Relaxed structures from a DFT study of Si at the Σ5 (001) twist grain boundary in fcc Cu

They can include metastable forms and reference structures, such as a clean host or a free molecule. Learned potentials proposed many of the starting structures, and made any amorphous part.

A periodic cell (Cu149Si), relaxed in r2SCAN with the first 20 atoms held:
150
Lattice="5.6536 5.6536 0 -5.6536 5.6536 0 -2.8221 -0.5261 27.4167" pbc="T T T"
Cu 0.778 2.521 0.184
Cu -0.217 4.824 0.183
Cu -3.695 6.005 0.18
Cu 1.959 6.004 0.18
Cu -1.391 6.999 0.187
Cu 4.263 6.999 0.187
Cu 0.778 8.175 0.184
Cu -0.217 10.479 0.183
Cu -1.39 2.632 25.441
Cu -3.695 3.625 25.447
Cu -5.87 4.803 25.442
Cu -0.216 4.804 25.442
Cu -4.876 7.107 25.445
Cu 0.778 7.106 25.445
Cu -1.39 8.286 25.441
Cu -3.695 9.279 25.447
Cu -2.543 0.307 25.665
Cu -2.543 5.96 25.665
Cu -5.37 3.142 27.379
Cu 0.284 3.142 27.379
Cu -0.881 3.12 1.921
Cu -4.223 4.232 1.921
Cu 1.431 4.232 1.921
Cu -1.997 5.347 1.921
Cu 3.657 5.347 1.921
Cu -3.108 7.657 1.922
Cu 2.546 7.657 1.923
Cu -0.881 8.774 1.923
Cu 0.277 0.849 1.984
Cu 0.276 6.502 1.984
Cu -1.434 1.418 3.726
Cu 0.834 2.556 3.725
Cu -2.559 3.678 3.735
Cu 3.094 3.678 3.737
Cu -0.298 4.801 3.725
Cu -3.681 5.939 3.727
Cu 1.972 5.939 3.728
Cu -1.435 7.071 3.726
Cu 0.835 8.209 3.726
Cu -0.298 10.455 3.725
Cu 0.261 0.853 5.51
Cu -0.869 3.116 5.522
Cu -4.262 4.247 5.519
Cu 1.391 4.249 5.522
Cu -1.998 5.375 5.521
Cu 3.656 5.375 5.52
Cu 0.259 6.506 5.51
Cu -3.131 7.639 5.52
Cu 2.522 7.639 5.521
Cu -0.868 8.768 5.519
Cu -1.439 1.416 7.305
Cu 0.822 2.554 7.305
Cu -2.574 3.684 7.308
Cu -0.31 4.818 7.317
Cu -3.705 5.944 7.303
Cu 1.948 5.945 7.305
Cu -1.443 7.075 7.308
Cu 0.816 8.204 7.307
Cu -2.568 9.339 7.31
Cu -0.307 10.466 7.314
Cu -0.884 3.112 9.082
Cu -4.27 4.25 9.103
Cu 1.387 4.25 9.102
Cu -2.027 5.385 9.101
Cu 3.638 5.385 9.098
Cu -5.398 6.52 9.099
Cu 0.247 6.517 9.105
Cu -3.148 7.644 9.091
Cu 2.507 7.641 9.087
Cu -0.881 8.768 9.102
Cu -5.978 4.832 10.849
Cu -0.323 4.822 10.843
Cu -1.484 1.432 10.897
Cu 0.829 2.539 10.92
Cu -2.605 3.669 10.905
Cu -3.709 5.98 10.918
Cu 1.951 5.967 10.905
Cu -1.471 7.087 10.901
Cu 0.836 8.205 10.905
Cu -2.593 9.306 10.897
Si -0.842 3.163 12.569
Cu 1.329 4.292 12.642
Cu -0.812 8.802 12.635
Cu -4.329 4.363 12.66
Cu -1.987 5.295 12.653
Cu 3.628 5.271 12.653
Cu -5.538 6.546 12.69
Cu 0.19 6.519 12.651
Cu -3.131 2.004 12.858
Cu -3.097 7.617 12.874
Cu -5.937 4.815 14.593
Cu -0.277 4.798 14.566
Cu -1.376 2.48 14.715
Cu -3.592 3.669 14.799
Cu 2.096 3.671 14.793
Cu -2.578 5.971 14.826
Cu 3.065 5.976 14.814
Cu -4.725 7.119 14.831
Cu 0.898 7.134 14.803
Cu -1.402 8.129 14.805
Cu -0.816 0.846 16.53
Cu 0.299 3.141 16.531
Cu -1.927 4.248 16.532
Cu -4.24 5.364 16.549
Cu 1.41 5.365 16.532
Cu -0.81 6.48 16.54
Cu 0.298 8.793 16.537
Cu -1.926 9.915 16.545
Cu -3.071 1.999 16.581
Cu -3.079 7.653 16.611
Cu -2.524 0.29 18.329
Cu -1.384 2.558 18.337
Cu -3.655 3.689 18.337
Cu 1.997 3.697 18.341
Cu -5.914 4.819 18.347
Cu -0.26 4.814 18.346
Cu -2.52 5.937 18.335
Cu -4.794 7.079 18.336
Cu 0.866 7.078 18.329
Cu -1.38 8.211 18.34
Cu -0.835 0.863 20.123
Cu -3.095 1.992 20.114
Cu -5.353 3.123 20.134
Cu 0.3 3.123 20.134
Cu -1.961 4.252 20.124
Cu -4.222 5.384 20.124
Cu 1.43 5.387 20.124
Cu -0.831 6.517 20.122
Cu -3.095 7.645 20.112
Cu -1.961 9.907 20.123
Cu -2.534 0.299 21.901
Cu -1.41 2.558 21.911
Cu -3.654 3.69 21.911
Cu -5.925 4.829 21.911
Cu -0.271 4.829 21.912
Cu -2.533 5.953 21.9
Cu -4.793 7.076 21.91
Cu 0.861 7.077 21.911
Cu -1.411 8.211 21.91
Cu -3.655 9.343 21.91
Cu -5.364 3.127 23.647
Cu 0.29 3.126 23.648
Cu -3.094 1.972 23.712
Cu -1.983 4.283 23.709
Cu -4.209 5.398 23.711
Cu 1.445 5.398 23.711
Cu -6.52 6.509 23.708
Cu -0.867 6.51 23.708
Cu -3.095 7.625 23.711
Cu -1.983 9.935 23.708

A periodic cell (Cu149Si), relaxed in r2SCAN with the first 20 atoms held:
150
Lattice="5.6536 5.6536 0 -5.6536 5.6536 0 -2.8221 -0.5261 27.4167" pbc="T T T"
Cu 0.778 2.521 0.184
Cu -0.217 4.824 0.183
Cu -3.695 6.005 0.18
Cu 1.959 6.004 0.18
Cu -1.391 6.999 0.187
Cu 4.263 6.999 0.187
Cu 0.778 8.175 0.184
Cu -0.217 10.479 0.183
Cu -1.39 2.632 25.441
Cu -3.695 3.625 25.447
Cu -5.87 4.803 25.442
Cu -0.216 4.804 25.442
Cu -4.876 7.107 25.445
Cu 0.778 7.106 25.445
Cu -1.39 8.286 25.441
Cu -3.695 9.279 25.447
Cu -2.543 0.307 25.665
Cu -2.543 5.96 25.665
Cu -5.37 3.142 27.379
Cu 0.284 3.142 27.379
Cu -0.874 3.118 1.923
Cu -4.216 4.229 1.921
Cu 1.437 4.229 1.921
Cu -1.99 5.345 1.921
Cu 3.664 5.346 1.922
Cu -3.101 7.655 1.924
Cu 2.552 7.655 1.925
Cu -0.874 8.772 1.923
Cu 0.283 0.847 1.985
Cu 0.282 6.5 1.984
Cu -1.421 1.412 3.727
Cu 0.848 2.551 3.727
Cu -2.546 3.674 3.737
Cu 3.108 3.675 3.737
Cu -0.285 4.798 3.725
Cu -3.669 5.934 3.727
Cu 1.985 5.936 3.729
Cu -1.423 7.067 3.728
Cu 0.845 8.206 3.727
Cu -0.284 10.451 3.727
Cu 0.284 0.845 5.513
Cu -0.849 3.107 5.518
Cu -4.244 4.238 5.524
Cu 1.413 4.243 5.52
Cu -1.981 5.369 5.52
Cu 3.675 5.374 5.524
Cu 0.279 6.503 5.509
Cu -3.113 7.632 5.522
Cu 2.541 7.633 5.522
Cu -0.854 8.764 5.524
Cu -1.409 1.418 7.31
Cu 0.846 2.547 7.309
Cu -2.544 3.673 7.311
Cu -0.284 4.807 7.297
Cu -3.674 5.933 7.31
Cu 1.972 5.94 7.308
Cu -1.417 7.063 7.309
Cu 0.839 8.193 7.311
Cu -2.552 9.335 7.312
Cu -0.284 10.461 7.314
Cu -0.847 3.111 9.116
Cu -4.238 4.242 9.097
Cu 1.411 4.247 9.114
Cu -1.984 5.369 9.115
Cu 3.666 5.372 9.096
Cu -5.375 6.511 9.098
Cu 0.275 6.504 9.118
Cu -3.113 7.634 9.089
Cu 2.541 7.633 9.087
Cu -0.85 8.756 9.097
Cu -5.941 4.809 10.842
Si -0.288 4.809 10.847
Cu -1.453 1.405 10.906
Cu 0.87 2.544 10.901
Cu -2.553 3.657 10.902
Cu -3.692 5.974 10.906
Cu 1.981 5.96 10.902
Cu -1.442 7.072 10.905
Cu 0.881 8.211 10.905
Cu -2.534 9.296 10.903
Cu -0.782 3.137 12.632
Cu -4.267 4.32 12.645
Cu 1.387 4.311 12.631
Cu -1.963 5.303 12.639
Cu 3.691 5.298 12.649
Cu -5.451 6.488 12.648
Cu 0.211 6.48 12.635
Cu -0.774 8.785 12.646
Cu -3.112 1.987 12.863
Cu -3.112 7.64 12.863
Cu -5.938 4.821 14.58
Cu -0.285 4.821 14.597
Cu -1.434 2.493 14.796
Cu -3.599 3.674 14.796
Cu 2.045 3.675 14.796
Cu -2.61 5.976 14.797
Cu 3.036 5.977 14.798
Cu -4.785 7.157 14.796
Cu 0.864 7.156 14.792
Cu -1.439 8.146 14.802
Cu -0.841 0.842 16.532
Cu 0.273 3.151 16.537
Cu -1.955 4.267 16.538
Cu -4.266 5.382 16.531
Cu 1.388 5.382 16.535
Cu -0.839 6.498 16.538
Cu 0.275 8.807 16.531
Cu -1.956 9.921 16.533
Cu -3.111 1.999 16.595
Cu -3.112 7.651 16.597
Cu -1.406 2.564 18.334
Cu -3.677 3.702 18.333
Cu 1.978 3.7 18.335
Cu -5.936 4.824 18.342
Cu -0.282 4.824 18.343
Cu -2.544 5.948 18.333
Cu 3.109 5.947 18.331
Cu -4.816 7.086 18.333
Cu 0.839 7.088 18.334
Cu -1.405 8.22 18.333
Cu -0.85 0.868 20.122
Cu -3.111 1.998 20.111
Cu -5.37 3.13 20.131
Cu 0.284 3.129 20.131
Cu -1.977 4.258 20.121
Cu -4.241 5.39 20.122
Cu 1.413 5.39 20.121
Cu -0.85 6.522 20.122
Cu -3.111 7.651 20.111
Cu -1.977 9.912 20.122
Cu -2.546 0.303 21.9
Cu -1.421 2.562 21.91
Cu -3.666 3.694 21.909
Cu -5.937 4.833 21.912
Cu -0.283 4.832 21.911
Cu -2.546 5.957 21.9
Cu -4.804 7.08 21.909
Cu 0.849 7.08 21.909
Cu -1.422 8.216 21.91
Cu -3.666 9.348 21.909
Cu -5.37 3.129 23.647
Cu 0.284 3.129 23.647
Cu -3.1 1.974 23.709
Cu -1.989 4.284 23.709
Cu -4.215 5.4 23.71
Cu 1.439 5.4 23.71
Cu -6.526 6.512 23.708
Cu -0.873 6.512 23.708
Cu -3.101 7.628 23.709
Cu -1.989 9.938 23.709

A periodic cell (Cu149Si), relaxed in r2SCAN with the first 20 atoms held:
150
Lattice="5.6536 5.6536 0 -5.6536 5.6536 0 -2.8221 -0.5261 27.4167" pbc="T T T"
Cu 0.778 2.521 0.184
Cu -0.217 4.824 0.183
Cu -3.695 6.005 0.18
Cu 1.959 6.004 0.18
Cu -1.391 6.999 0.187
Cu 4.263 6.999 0.187
Cu 0.778 8.175 0.184
Cu -0.217 10.479 0.183
Cu -1.39 2.632 25.441
Cu -3.695 3.625 25.447
Cu -5.87 4.803 25.442
Cu -0.216 4.804 25.442
Cu -4.876 7.107 25.445
Cu 0.778 7.106 25.445
Cu -1.39 8.286 25.441
Cu -3.695 9.279 25.447
Cu -2.543 0.307 25.665
Cu -2.543 5.96 25.665
Cu -5.37 3.142 27.379
Cu 0.284 3.142 27.379
Cu -0.875 3.118 1.921
Cu -4.217 4.23 1.919
Cu 1.437 4.229 1.919
Cu -1.991 5.346 1.92
Cu 3.664 5.345 1.92
Cu -3.102 7.655 1.921
Cu 2.552 7.655 1.921
Cu -0.875 8.772 1.921
Cu 0.283 0.847 1.983
Cu 0.283 6.5 1.983
Cu -1.423 1.414 3.724
Cu 0.846 2.552 3.723
Cu -2.547 3.675 3.733
Cu 3.106 3.674 3.734
Cu -0.286 4.797 3.721
Cu -3.669 5.935 3.724
Cu 1.984 5.935 3.724
Cu -1.423 7.067 3.723
Cu 0.846 8.205 3.724
Cu -0.286 10.45 3.722
Cu 0.278 0.847 5.505
Cu -0.85 3.11 5.516
Cu -4.245 4.243 5.515
Cu 1.408 4.243 5.517
Cu -1.98 5.369 5.516
Cu 3.674 5.369 5.516
Cu 0.277 6.5 5.506
Cu -3.114 7.633 5.516
Cu 2.539 7.633 5.516
Cu -0.851 8.763 5.515
Cu -1.416 1.41 7.3
Cu 0.843 2.545 7.3
Cu -2.548 3.675 7.302
Cu -0.287 4.808 7.315
Cu -3.683 5.936 7.3
Cu 1.972 5.939 7.3
Cu -1.418 7.065 7.3
Cu 0.841 8.2 7.301
Cu -2.546 9.33 7.303
Cu -0.286 10.46 7.311
Cu -0.855 3.099 9.09
Cu -4.241 4.237 9.097
Cu 1.419 4.24 9.09
Cu -1.996 5.375 9.091
Cu 3.663 5.378 9.095
Cu -5.372 6.509 9.097
Cu 0.279 6.514 9.092
Cu -3.115 7.633 9.083
Cu 2.538 7.633 9.083
Cu -0.858 8.758 9.097
Cu -5.945 4.809 10.834
Cu -0.29 4.808 10.815
Cu -1.443 1.429 10.902
Cu 0.868 2.535 10.893
Cu -2.562 3.651 10.893
Cu -3.668 5.961 10.903
Cu 1.983 5.964 10.896
Cu -1.446 7.079 10.897
Cu 0.864 8.184 10.902
Cu -2.565 9.308 10.9
Cu -0.778 3.142 12.634
Cu -4.271 4.315 12.633
Cu 1.374 4.317 12.634
Cu -1.959 5.294 12.641
Cu 3.685 5.297 12.639
Cu -5.452 6.486 12.638
Cu 0.199 6.472 12.642
Cu -0.78 8.786 12.635
Cu -3.115 1.986 12.858
Cu -3.115 7.641 12.859
Cu -5.937 4.822 14.578
Si -0.284 4.823 14.603
Cu -1.426 2.519 14.802
Cu -3.633 3.66 14.799
Cu 2.028 3.684 14.797
Cu -2.586 5.974 14.801
Cu 3.075 5.998 14.801
Cu -4.766 7.125 14.797
Cu 0.861 7.138 14.797
Cu -1.453 8.181 14.803
Cu -0.833 0.846 16.54
Cu 0.272 3.154 16.532
Cu -1.955 4.275 16.534
Cu -4.261 5.38 16.538
Cu 1.391 5.381 16.531
Cu -0.833 6.502 16.536
Cu 0.273 8.809 16.538
Cu -1.956 9.928 16.54
Cu -3.109 2.001 16.601
Cu -3.11 7.654 16.601
Cu -1.405 2.57 18.338
Cu -3.673 3.706 18.337
Cu 1.976 3.702 18.338
Cu 3.109 5.947 18.336
Cu -2.541 5.951 18.338
Cu -4.816 7.089 18.337
Cu 0.842 7.086 18.339
Cu -1.401 8.22 18.337
Cu -5.934 4.826 18.351
Cu -0.281 4.827 18.364
Cu -0.852 0.87 20.126
Cu -3.11 2 20.116
Cu -5.366 3.131 20.136
Cu 0.285 3.128 20.139
Cu -1.979 4.26 20.13
Cu -4.24 5.395 20.127
Cu 1.417 5.392 20.129
Cu -0.849 6.527 20.13
Cu -3.11 7.653 20.116
Cu -1.976 9.91 20.126
Cu -2.544 0.303 21.904
Cu -1.422 2.563 21.914
Cu -3.666 3.696 21.914
Cu -5.936 4.833 21.913
Cu -0.282 4.834 21.914
Cu -2.545 5.959 21.904
Cu -4.804 7.081 21.914
Cu 0.851 7.081 21.913
Cu -1.421 8.217 21.914
Cu -3.665 9.347 21.914
Cu -5.37 3.129 23.649
Cu 0.284 3.13 23.649
Cu -3.1 1.975 23.712
Cu -1.988 4.286 23.711
Cu -4.215 5.4 23.712
Cu 1.439 5.4 23.712
Cu -6.525 6.512 23.71
Cu -0.871 6.512 23.71
Cu -3.1 7.628 23.712
Cu -1.989 9.939 23.711

A periodic cell (Cu150Si), relaxed in r2SCAN with the first 20 atoms held:
151
Lattice="5.6536 5.6536 0 -5.6536 5.6536 0 -2.8221 -0.5261 27.4167" pbc="T T T"
Cu 0.778 2.521 0.184
Cu -0.217 4.824 0.183
Cu -3.695 6.005 0.18
Cu 1.959 6.004 0.18
Cu -1.391 6.999 0.187
Cu 4.263 6.999 0.187
Cu 0.778 8.175 0.184
Cu -0.217 10.479 0.183
Cu -1.39 2.632 25.441
Cu -3.695 3.625 25.447
Cu -5.87 4.803 25.442
Cu -0.216 4.804 25.442
Cu -4.876 7.107 25.445
Cu 0.778 7.106 25.445
Cu -1.39 8.286 25.441
Cu -3.695 9.279 25.447
Cu -2.543 0.307 25.665
Cu -2.543 5.96 25.665
Cu -5.37 3.142 27.379
Cu 0.284 3.142 27.379
Cu -0.888 3.093 1.914
Cu -4.228 4.204 1.911
Cu 1.424 4.205 1.913
Cu -2.002 5.317 1.907
Cu 3.65 5.318 1.908
Cu -3.114 7.63 1.916
Cu 2.538 7.63 1.918
Cu -0.887 8.746 1.913
Cu 0.27 0.82 1.975
Cu 0.271 6.473 1.977
Cu -1.451 1.36 3.708
Cu 0.82 2.501 3.708
Cu -2.572 3.624 3.721
Cu 3.083 3.624 3.717
Cu -0.311 4.748 3.71
Cu -3.691 5.884 3.707
Cu 1.959 5.885 3.713
Cu -1.447 7.014 3.708
Cu 0.822 8.154 3.711
Cu -0.308 10.401 3.705
Cu 0.244 0.773 5.478
Cu -0.891 3.032 5.492
Cu -4.281 4.167 5.495
Cu 1.375 4.164 5.492
Cu -2.019 5.297 5.5
Cu 3.64 5.292 5.493
Cu 0.241 6.428 5.491
Cu -3.149 7.558 5.492
Cu 2.503 7.559 5.503
Cu -0.889 8.687 5.492
Cu -1.449 1.31 7.27
Cu 0.8 2.442 7.268
Cu -2.602 3.584 7.285
Cu -0.335 4.698 7.27
Cu -3.742 5.842 7.273
Cu 1.936 5.826 7.263
Cu -1.475 6.975 7.278
Cu 0.786 8.111 7.28
Cu -2.594 9.223 7.282
Cu -0.335 10.363 7.276
Cu -0.889 2.989 9.044
Cu -2.067 5.274 9.048
Cu 0.224 6.36 9.009
Cu 2.491 7.496 9.008
Cu -4.331 4.144 9.085
Cu 1.364 4.104 9.063
Cu 3.627 5.24 9.067
Cu -5.435 6.377 9.093
Cu -3.206 7.498 9.079
Cu -0.923 8.655 9.076
Cu 0.804 7.96 10.734
Cu -1.527 1.298 10.808
Cu -2.614 3.544 10.756
Cu -0.354 4.714 10.773
Cu -1.504 6.941 10.825
Cu 0.745 2.367 10.931
Cu 1.96 5.751 10.862
Cu -2.642 9.149 10.853
Cu -6.036 4.713 10.961
Cu -3.773 5.808 10.962
Cu -4.234 3.663 12.542
Cu -1.042 3.155 12.553
Cu 1.142 4.11 12.633
Cu -1.964 5.317 12.644
Cu 0.267 6.362 12.596
Cu -0.797 8.521 12.577
Cu -3.024 1.606 12.782
Cu 3.427 4.786 12.856
Cu -3.079 7.745 12.886
Cu -0.582 0.893 12.986
Si -4.145 5.717 13.37
Cu -0.231 4.899 14.624
Cu -5.914 4.818 14.698
Cu 0.903 7.293 14.715
Cu -1.393 2.631 14.833
Cu -3.522 3.825 14.811
Cu 2.096 3.857 14.822
Cu -4.761 7.371 14.827
Cu -2.423 6.131 14.894
Cu 3.163 6.095 14.86
Cu -1.41 8.318 14.854
Cu 1.442 5.515 16.549
Cu -0.781 0.966 16.585
Cu -3.079 2.111 16.603
Cu 0.327 3.282 16.587
Cu -1.896 4.37 16.588
Cu -4.205 5.497 16.561
Cu -0.754 6.62 16.58
Cu -3.071 7.779 16.637
Cu 0.335 8.887 16.574
Cu -1.911 10.032 16.606
Cu -2.505 0.393 18.362
Cu -1.369 2.655 18.366
Cu -3.635 3.789 18.36
Cu 2.015 3.802 18.374
Cu -5.885 4.914 18.369
Cu -0.234 4.924 18.384
Cu -2.499 6.042 18.354
Cu -4.771 7.177 18.365
Cu 0.892 7.175 18.38
Cu -1.361 8.306 18.372
Cu -0.817 0.936 20.145
Cu -3.075 2.07 20.143
Cu -1.947 4.329 20.142
Cu -4.205 5.46 20.144
Cu -3.08 7.72 20.136
Cu -1.941 9.983 20.143
Cu -5.335 3.2 20.157
Cu 0.315 3.197 20.155
Cu 1.449 5.461 20.155
Cu -0.82 6.593 20.151
Cu -2.521 0.35 21.917
Cu -1.399 2.611 21.927
Cu -3.643 3.743 21.928
Cu -5.912 4.88 21.928
Cu -0.261 4.878 21.927
Cu -2.524 6.003 21.917
Cu -4.783 7.126 21.925
Cu 0.872 7.127 21.927
Cu -1.402 8.266 21.927
Cu -3.643 9.395 21.925
Cu -3.089 1.998 23.716
Cu -5.357 3.154 23.656
Cu 0.296 3.154 23.656
Cu -1.978 4.31 23.72
Cu -4.202 5.424 23.722
Cu 1.451 5.424 23.72
Cu -6.515 6.536 23.716
Cu -0.861 6.536 23.713
Cu -3.089 7.651 23.715
Cu -1.978 9.964 23.72

A periodic cell (Cu149Si), relaxed in r2SCAN with the first 20 atoms held:
150
Lattice="5.6536 5.6536 0 -5.6536 5.6536 0 -2.8221 -0.5261 27.4167" pbc="T T T"
Cu 0.778 2.521 0.184
Cu -0.217 4.824 0.183
Cu -3.695 6.005 0.18
Cu 1.959 6.004 0.18
Cu -1.391 6.999 0.187
Cu 4.263 6.999 0.187
Cu 0.778 8.175 0.184
Cu -0.217 10.479 0.183
Cu -1.39 2.632 25.441
Cu -3.695 3.625 25.447
Cu -5.87 4.803 25.442
Cu -0.216 4.804 25.442
Cu -4.876 7.107 25.445
Cu 0.778 7.106 25.445
Cu -1.39 8.286 25.441
Cu -3.695 9.279 25.447
Cu -2.543 0.307 25.665
Cu -2.543 5.96 25.665
Cu -5.37 3.142 27.379
Cu 0.284 3.142 27.379
Cu -0.869 3.115 1.923
Cu -4.21 4.227 1.919
Cu 1.443 4.227 1.919
Cu -1.984 5.343 1.921
Cu 3.67 5.343 1.921
Cu -3.096 7.653 1.923
Cu 2.558 7.653 1.922
Cu -0.868 8.769 1.923
Cu 0.289 0.844 1.983
Cu 0.289 6.498 1.985
Cu -1.411 1.408 3.725
Cu 0.858 2.547 3.726
Cu -2.535 3.67 3.736
Cu 3.119 3.67 3.736
Cu -0.273 4.792 3.725
Cu -3.657 5.931 3.726
Cu 1.998 5.93 3.726
Cu -1.411 7.063 3.726
Cu 0.859 8.201 3.726
Cu -0.272 10.447 3.725
Cu 0.297 0.84 5.512
Cu -0.833 3.102 5.521
Cu -4.226 4.236 5.52
Cu 1.427 4.236 5.52
Cu -1.961 5.364 5.52
Cu 3.692 5.363 5.521
Cu 0.297 6.494 5.508
Cu -3.096 7.626 5.521
Cu 2.558 7.625 5.519
Cu -0.831 8.756 5.519
Cu -1.395 1.401 7.304
Cu 0.866 2.539 7.306
Cu -2.523 3.668 7.306
Cu -0.264 4.8 7.315
Cu -3.654 5.928 7.305
Cu 1.994 5.927 7.308
Cu -1.39 7.059 7.306
Cu 0.869 8.188 7.307
Cu -2.522 9.321 7.307
Cu -0.261 10.449 7.316
Cu -0.83 3.092 9.098
Cu -4.203 4.228 9.1
Cu 1.441 4.229 9.1
Cu -1.961 5.364 9.101
Cu 3.691 5.363 9.102
Cu -5.344 6.499 9.082
Cu 0.306 6.498 9.102
Cu -3.082 7.624 9.086
Cu 2.572 7.621 9.091
Cu -0.821 8.748 9.102
Cu -5.91 4.793 10.842
Cu -0.255 4.783 10.848
Cu -1.406 1.42 10.923
Cu 0.907 2.527 10.895
Cu -2.52 3.635 10.916
Cu -3.626 5.946 10.906
Cu 2.017 5.96 10.898
Cu -1.413 7.061 10.907
Cu 0.897 8.18 10.898
Cu -2.527 9.298 10.904
Cu -4.248 4.316 12.644
Cu 1.442 4.34 12.646
Cu 3.741 5.319 12.648
Si -5.385 6.449 12.574
Cu 0.238 6.469 12.637
Cu -0.764 8.752 12.648
Cu -0.692 3.069 12.688
Cu -1.906 5.25 12.665
Cu -3.13 2.009 12.875
Cu -3.096 7.622 12.857
Cu -5.947 4.845 14.562
Cu -0.286 4.826 14.592
Cu -4.851 7.172 14.711
Cu -1.5 2.532 14.835
Cu -3.642 3.681 14.824
Cu 2.026 3.677 14.811
Cu -2.626 5.984 14.8
Cu 2.994 5.983 14.796
Cu 0.832 7.176 14.798
Cu -1.466 8.171 14.808
Cu -0.866 0.857 16.532
Cu 0.25 3.151 16.528
Cu -4.295 5.403 16.53
Cu 1.359 5.389 16.542
Cu -0.864 6.511 16.537
Cu 0.245 8.823 16.539
Cu -1.976 9.94 16.533
Cu -3.145 1.998 16.612
Cu -1.983 4.287 16.551
Cu -3.152 7.654 16.581
Cu -1.427 2.573 18.336
Cu -3.702 3.712 18.337
Cu 1.956 3.708 18.33
Cu -5.958 4.836 18.346
Cu -0.304 4.83 18.347
Cu -2.567 5.961 18.335
Cu 3.09 5.952 18.339
Cu -4.837 7.095 18.336
Cu 0.813 7.094 18.34
Cu -1.433 8.228 18.329
Cu -0.866 0.876 20.125
Cu -3.128 2.005 20.113
Cu -5.39 3.135 20.131
Cu 0.268 3.136 20.132
Cu -1.996 4.265 20.123
Cu -4.258 5.398 20.123
Cu 1.396 5.396 20.123
Cu -0.869 6.528 20.124
Cu -3.128 7.66 20.114
Cu -1.994 9.917 20.124
Cu -2.557 0.308 21.9
Cu -1.433 2.567 21.91
Cu -3.679 3.698 21.909
Cu -5.948 4.837 21.912
Cu -0.295 4.836 21.912
Cu -2.558 5.961 21.901
Cu -4.816 7.085 21.911
Cu 0.837 7.084 21.909
Cu -1.434 8.219 21.912
Cu -3.677 9.352 21.911
Cu -5.376 3.131 23.648
Cu 0.278 3.132 23.648
Cu -3.107 1.977 23.709
Cu -1.996 4.286 23.709
Cu -4.221 5.402 23.71
Cu 1.432 5.402 23.709
Cu -6.533 6.514 23.709
Cu -0.878 6.513 23.709
Cu -3.107 7.63 23.71
Cu -1.995 9.94 23.71
